Relaxed structures: Cu6BiO8

One point defect at a time was put into Cu6BiO8: O vacancy; Cu vacancy; Bi interstitial. The perfect cell has 30 atoms. Its lattice was held, and the atoms relaxed.

Cu6BiO8 (Fm-3m), relaxed in r2SCAN:
{"group": "Fm-3m", "cell": {"a": 9.278}, "sites": [["Bi", "4a", 0, 0, 0], ["Cu", "24d", 0, 0.25, 0.25], ["O", "32f", 0.1448, 0.1448, 0.1448]]}

Cu6BiO8 (Fm-3m), relaxed in PBEsol:
{"group": "Fm-3m", "cell": {"a": 9.256}, "sites": [["Bi", "4a", 0, 0, 0], ["Cu", "24d", 0, 0.25, 0.25], ["O", "32f", 0.1445, 0.1445, 0.1445]]}

A neutral O vacancy in Cu6BiO8 (Fm-3m), 30-atom cell, relaxed in r2SCAN:
29
Lattice="4.6392 0 4.6392 4.6392 0 -4.6392 0 9.2783 0" pbc="T T T"
O 3.307 7.945 -3.241
Cu 2.334 0.04 -2.305
Cu 4.56 2.353 -2.348
Cu 4.686 6.981 -2.272
O 5.923 3.211 -1.408
O 3.262 3.458 -1.377
O 6.006 5.928 -1.324
O 3.317 6.058 -1.322
O 1.398 7.945 -1.332
Cu 2.291 2.353 -0.079
Bi 0.032 0.006 0.032
Cu 6.909 2.299 -0.038
Bi 4.618 4.643 -0.021
Cu 7.006 6.931 0.049
Cu 2.367 6.981 0.047
O 7.901 1.391 1.335
O 3.231 3.211 1.284
O 5.946 3.324 1.307
O 5.964 6 1.324
O 3.316 5.928 1.367
O 1.399 7.933 1.399
Cu 4.601 2.299 2.27
Cu 2.295 4.571 2.295
Cu 6.94 4.714 2.301
Cu 4.688 6.931 2.367
Cu 2.356 9.218 2.356
O 3.24 1.302 3.24
O 5.974 1.391 3.262
O 3.41 7.847 3.41

A neutral O vacancy in Cu6BiO8 (Fm-3m), 30-atom cell, relaxed in PBEsol:
29
Lattice="4.6282 0 4.6282 4.6282 0 -4.6282 0 9.2565 0" pbc="T T T"
O 3.297 7.924 -3.24
Cu 2.334 0.044 -2.294
Cu 4.569 2.348 -2.345
Cu 4.672 6.965 -2.271
O 5.916 3.212 -1.401
O 3.258 3.43 -1.37
O 5.988 5.92 -1.324
O 3.307 6.035 -1.321
O 1.388 7.924 -1.331
Cu 2.283 2.348 -0.059
Bi 0.028 0.006 0.028
Cu 6.898 2.295 -0.033
Bi 4.607 4.63 -0.021
Cu 6.984 6.914 0.044
Cu 2.357 6.965 0.044
O 7.903 1.384 1.331
O 3.227 3.212 1.288
O 5.934 3.305 1.306
O 5.949 5.976 1.321
O 3.304 5.92 1.359
O 1.387 7.933 1.387
Cu 4.595 2.295 2.27
Cu 2.288 4.569 2.288
Cu 6.926 4.69 2.297
Cu 2.345 9.207 2.345
Cu 4.673 6.914 2.356
O 3.231 1.298 3.231
O 5.96 1.384 3.275
O 3.389 7.833 3.389

A neutral Cu vacancy in Cu6BiO8 (Fm-3m), 30-atom cell, relaxed in r2SCAN:
{"group": "C2/m", "cell": {"a": 9.278, "b": 9.278, "c": 9.278, "beta": 90.0}, "sites": [["Bi", "4i", 0.243, 0, 0.2435], ["Cu", "2b", 0, 0.5, 0], ["Cu", "2c", 0, 0, 0.5], ["Cu", "2d", 0, 0.5, 0.5], ["Cu", "4e", 0.25, 0.25, 0], ["Cu", "4f", 0.25, 0.25, 0.5], ["Cu", "8j", 0.0037, 0.2553, 0.2526], ["O", "8j", 0.1022, 0.3564, 0.8954], ["O", "8j", 0.1042, 0.143, 0.3986], ["O", "8j", 0.1085, 0.3578, 0.6081], ["O", "8j", 0.1207, 0.1599, 0.1217]]}

A neutral Cu vacancy in Cu6BiO8 (Fm-3m), 30-atom cell, relaxed in PBEsol:
{"group": "C2/m", "cell": {"a": 9.256, "b": 9.256, "c": 9.256, "beta": 90.0}, "sites": [["Bi", "4i", 0.2432, 0, 0.2435], ["Cu", "2b", 0, 0.5, 0], ["Cu", "2c", 0, 0, 0.5], ["Cu", "2d", 0, 0.5, 0.5], ["Cu", "4e", 0.25, 0.25, 0], ["Cu", "4f", 0.25, 0.25, 0.5], ["Cu", "8j", 0.0045, 0.2557, 0.2526], ["O", "8j", 0.1024, 0.3563, 0.8951], ["O", "8j", 0.1046, 0.1432, 0.3982], ["O", "8j", 0.1079, 0.3577, 0.6079], ["O", "8j", 0.1194, 0.1593, 0.1201]]}

A neutral Bi interstitial in Cu6BiO8 (Fm-3m), 30-atom cell, relaxed in r2SCAN:
{"group": "P4/mmm", "cell": {"a": 6.561, "c": 9.278}, "sites": [["Bi", "1a", 0, 0, 0], ["Bi", "1b", 0, 0, 0.5], ["Bi", "1d", 0.5, 0.5, 0.5], ["Cu", "2e", 0, 0.5, 0.5], ["Cu", "2f", 0, 0.5, 0], ["Cu", "8r", 0.2465, 0.2465, 0.2537], ["O", "8s", 0, 0.29, 0.1429], ["O", "8t", 0.2104, 0.5, 0.3531]]}

A neutral Bi interstitial in Cu6BiO8 (Fm-3m), 30-atom cell, relaxed in PBEsol:
{"group": "P4/mmm", "cell": {"a": 6.545, "c": 9.256}, "sites": [["Bi", "1a", 0, 0, 0], ["Bi", "1b", 0, 0, 0.5], ["Bi", "1d", 0.5, 0.5, 0.5], ["Cu", "2e", 0, 0.5, 0.5], ["Cu", "2f", 0, 0.5, 0], ["Cu", "8r", 0.245, 0.245, 0.2553], ["O", "8s", 0, 0.2893, 0.1428], ["O", "8t", 0.2116, 0.5, 0.3543]]}
